Relaxed surfaces of BaO (Fm-3m)

Miller indices refer to the conventional cell with roughly a = 5.6 Å. A slab's termination, or an adsorbate's site, needn't be the most stable one. Unless it was free, the lattice is the bulk crystal's, which may come from another functional.

A (100) slab with H added as an adsorbate (Ba6HO6, net moment 0.5 μB), relaxed in RPBE with the first 8 atoms held:
13
Lattice="3.9885 3.9885 0 -3.9885 3.9885 0 0 0 21.4406" pbc="T T F"
Ba 0 0 6.705
Ba 0 3.988 6.705
O -1.994 1.994 6.798
O 1.994 1.994 6.798
O 0 0 9.47
Ba -1.994 1.994 9.47
Ba 1.994 1.994 9.47
O 0 3.988 9.47
O 1.66 1.997 12.09
Ba 0.033 0.054 12.311
Ba 0.033 3.937 12.308
O -1.987 1.996 12.389
H 1.952 5.985 13.38
